Relaxed structures: Fm-3m Pd(111) on P21/c Bi2O3(010)

12 cells of Pd(111) on 2 of Bi2O3(010), with [2-31] along [101]; the film is strained by +4.6% and −2.3% in the plane and −0.8% along its normal. The learned potential PET-MAD placed the film on the substrate, for up to three pairs of terminations. DFT then relaxed up to 6 Å on each side of the interface, with the rest of the substrate held and the rest of the film rigid, and the same atoms of each slab alone.

The interface (Bi40O60Pd72), relaxed in r2SCAN+rVV10:
172
Lattice="-2.9983 6.8692 0 -8.7405 -6.8692 0 0 0 46.08" pbc="T T F"
O -8.21 -2.061 6.96
Bi -6.377 -1.073 7.024
O -5.339 4.808 6.96
Bi -3.506 5.796 7.024
O -5.357 -2.629 8.018
O -2.486 4.24 8.018
Bi -8.308 1.818 8.154
Bi -2.438 1.818 8.154
O -10.24 0.028 8.301
O -4.371 0.028 8.301
Bi -9.274 -2.022 8.79
Bi -3.404 -2.022 8.79
O -7.157 -0.113 8.769
O -1.288 -0.113 8.769
O -9.299 -4.359 8.909
O -6.428 2.51 8.909
Bi -8.225 -6.011 9.971
O -6.234 -4.846 10.027
Bi -5.354 0.858 9.971
O -3.363 2.023 10.027
O -10.747 -1.4 10.98
O -4.878 -1.4 10.98
Bi -6.779 -2.48 11.074
Bi -3.908 4.389 11.074
O -7.78 -0.859 12.177
O -1.91 -0.859 12.177
Bi -7.925 1.535 12.192
Bi -2.056 1.535 12.192
O -8.689 -3.513 12.305
O -5.818 3.356 12.305
O -5.921 -3.356 12.819
O -3.05 3.513 12.819
Bi -9.683 -1.535 12.932
Bi -3.814 -1.535 12.932
O -9.829 0.859 12.947
O -3.959 0.859 12.947
Bi -7.825 -4.363 14.069
Bi -4.954 2.506 14.069
O -6.9 1.423 14.182
O -1.03 1.423 14.182
O -8.335 -2.012 14.97
O -5.464 4.857 14.97
Bi -6.389 -0.928 15.083
Bi -3.518 5.941 15.083
O -5.395 -2.576 16.206
Bi -8.248 1.9 16.221
Bi -2.378 1.9 16.221
O -2.524 4.293 16.206
O -10.354 0.079 16.334
O -4.485 0.079 16.334
O -7.254 -0.079 16.848
O -1.384 -0.079 16.848
O -9.215 -4.294 16.976
Bi -9.361 -1.9 16.961
Bi -3.491 -1.9 16.961
O -6.344 2.576 16.976
Bi -8.221 -5.941 18.098
Bi -5.35 0.928 18.098
O -6.275 -4.857 18.211
O -3.404 2.012 18.211
O -10.708 -1.423 18.999
O -4.839 -1.423 18.999
Bi -6.785 -2.506 19.112
Bi -3.914 4.363 19.112
O -7.78 -0.859 20.235
O -1.91 -0.859 20.235
Bi -7.925 1.535 20.249
Bi -2.056 1.535 20.249
O -8.689 -3.513 20.362
O -5.818 3.356 20.362
O -5.921 -3.356 20.877
O -3.05 3.513 20.877
Bi -9.688 -1.524 20.966
Bi -3.799 -1.546 20.966
O -9.839 0.846 20.981
O -3.975 0.855 20.955
Bi -7.899 -4.397 22.129
Bi -4.932 2.48 22.111
O -6.871 1.408 22.198
O -1.158 1.475 22.275
Bi -6.356 -0.959 23.034
O -8.252 -2.047 23.077
O -5.425 4.827 23.143
Bi -3.486 5.895 23.137
Bi -8.294 2.092 24.148
O -10.294 0.038 24.241
O -5.326 -2.485 24.275
O -2.421 4.32 24.269
O -4.436 0.106 24.358
Bi -2.342 1.981 24.391
O -7.288 -0.014 24.711
O -9.048 -4.252 24.762
O -1.346 -0.025 24.829
O -6.35 2.618 24.889
Bi -9.239 -1.857 25.036
Bi -3.406 -1.835 25.108
Bi -8.209 -5.866 25.941
Bi -5.668 0.87 25.939
O -9.193 1.949 26.097
O -2.544 2.02 26.663
Pd -3.982 -1.109 27.941
Pd -6.15 -2.81 28.047
Pd -8.599 -1.665 27.988
Pd -1.773 0.577 28.031
Pd -4.243 1.812 28.017
Pd -2.042 3.561 27.981
Pd -4.524 4.641 28.017
Pd -11.031 -0.564 28.071
Pd -8.841 1.233 28.054
Pd -6.704 2.961 28.052
Pd -8.367 -4.445 28.214
Pd -6.474 -0.049 28.192
Pd -10.289 -1.927 30.235
Pd -1.013 -0.715 30.244
Pd -7.563 -5.904 30.331
Pd -5.361 -4.173 30.306
Pd -7.817 -2.986 30.332
Pd -3.17 -2.438 30.278
Pd -5.619 -1.35 30.313
Pd -8.127 -0.152 30.277
Pd -3.468 0.391 30.275
Pd -5.879 1.577 30.277
Pd -1.3 2.116 30.329
Pd -3.728 3.286 30.28
Pd -7.026 -4.394 32.508
Pd -9.485 -3.242 32.501
Pd -4.834 -2.682 32.512
Pd -7.289 -1.516 32.508
Pd -2.65 -0.961 32.497
Pd -9.751 -0.407 32.492
Pd -5.107 0.178 32.488
Pd -0.476 0.748 32.511
Pd -7.559 1.324 32.484
Pd -2.939 1.904 32.498
Pd -5.381 3.054 32.501
Pd -3.196 4.778 32.478
Pd -8.675 -4.622 34.702
Pd -6.49 -2.905 34.702
Pd -8.946 -1.76 34.702
Pd -4.304 -1.187 34.702
Pd -11.402 -0.615 34.702
Pd -6.761 -0.043 34.702
Pd -2.119 0.53 34.702
Pd -9.217 1.102 34.702
Pd -4.576 1.675 34.702
Pd -7.032 2.82 34.702
Pd -2.39 3.392 34.702
Pd -4.847 4.537 34.702
Pd -7.852 -6.001 36.894
Pd -5.667 -4.283 36.894
Pd -8.123 -3.139 36.894
Pd -3.481 -2.566 36.894
Pd -10.579 -1.994 36.894
Pd -5.938 -1.421 36.894
Pd -1.296 -0.849 36.894
Pd -8.394 -0.276 36.894
Pd -3.752 0.296 36.894
Pd -6.209 1.441 36.894
Pd -1.567 2.013 36.894
Pd -4.024 3.158 36.894
Pd -7.304 -4.522 39.119
Pd -9.761 -3.377 39.119
Pd -5.119 -2.804 39.119
Pd -7.575 -1.66 39.119
Pd -2.934 -1.087 39.119
Pd -10.032 -0.515 39.119
Pd -5.39 0.058 39.119
Pd -0.749 0.63 39.119
Pd -7.846 1.203 39.119
Pd -3.205 1.775 39.119
Pd -5.661 2.92 39.119
Pd -3.476 4.637 39.119

The strained slab of Fm-3m Pd(111) alone (Pd72), relaxed in r2SCAN+rVV10:
72
Lattice="-2.9983 6.8692 0 -8.7405 -6.8692 0 0 0 25.6" pbc="T T F"
Pd -8.353 -4.486 7.277
Pd -6.166 -2.768 7.28
Pd -8.624 -1.627 7.278
Pd -3.982 -1.051 7.278
Pd -11.078 -0.476 7.278
Pd -6.439 0.092 7.277
Pd -1.797 0.666 7.277
Pd -8.893 1.241 7.278
Pd -4.253 1.81 7.278
Pd -6.708 2.955 7.278
Pd -2.069 3.528 7.278
Pd -4.524 4.675 7.279
Pd -7.55 -5.866 9.505
Pd -5.365 -4.15 9.505
Pd -7.821 -3.005 9.506
Pd -3.181 -2.432 9.505
Pd -10.278 -1.86 9.505
Pd -5.636 -1.286 9.506
Pd -0.995 -0.714 9.505
Pd -8.093 -0.143 9.504
Pd -3.451 0.43 9.505
Pd -5.908 1.575 9.504
Pd -1.266 2.148 9.504
Pd -3.723 3.292 9.505
Pd -7.008 -4.378 11.704
Pd -9.464 -3.233 11.704
Pd -4.823 -2.661 11.704
Pd -7.279 -1.515 11.704
Pd -2.638 -0.943 11.704
Pd -9.736 -0.371 11.704
Pd -5.093 0.203 11.704
Pd -0.453 0.775 11.704
Pd -7.55 1.346 11.704
Pd -2.909 1.919 11.703
Pd -5.365 3.064 11.704
Pd -3.18 4.781 11.704
Pd -8.639 -4.603 13.906
Pd -6.454 -2.886 13.906
Pd -8.91 -1.741 13.906
Pd -4.269 -1.168 13.906
Pd -11.367 -0.596 13.906
Pd -6.725 -0.023 13.906
Pd -2.084 0.549 13.906
Pd -9.181 1.121 13.906
Pd -4.54 1.694 13.906
Pd -6.996 2.839 13.906
Pd -2.355 3.411 13.906
Pd -4.811 4.556 13.906
Pd -7.816 -5.982 16.098
Pd -5.631 -4.264 16.098
Pd -8.087 -3.119 16.098
Pd -3.446 -2.547 16.098
Pd -10.543 -1.975 16.098
Pd -5.902 -1.402 16.098
Pd -1.261 -0.83 16.098
Pd -8.358 -0.257 16.098
Pd -3.717 0.315 16.098
Pd -6.173 1.46 16.098
Pd -1.532 2.032 16.098
Pd -3.988 3.177 16.098
Pd -7.269 -4.503 18.323
Pd -9.725 -3.358 18.323
Pd -5.084 -2.785 18.323
Pd -7.54 -1.64 18.323
Pd -2.898 -1.068 18.323
Pd -9.996 -0.496 18.323
Pd -5.355 0.077 18.323
Pd -0.713 0.649 18.323
Pd -7.811 1.222 18.323
Pd -3.17 1.794 18.323
Pd -5.626 2.939 18.323
Pd -3.441 4.656 18.323
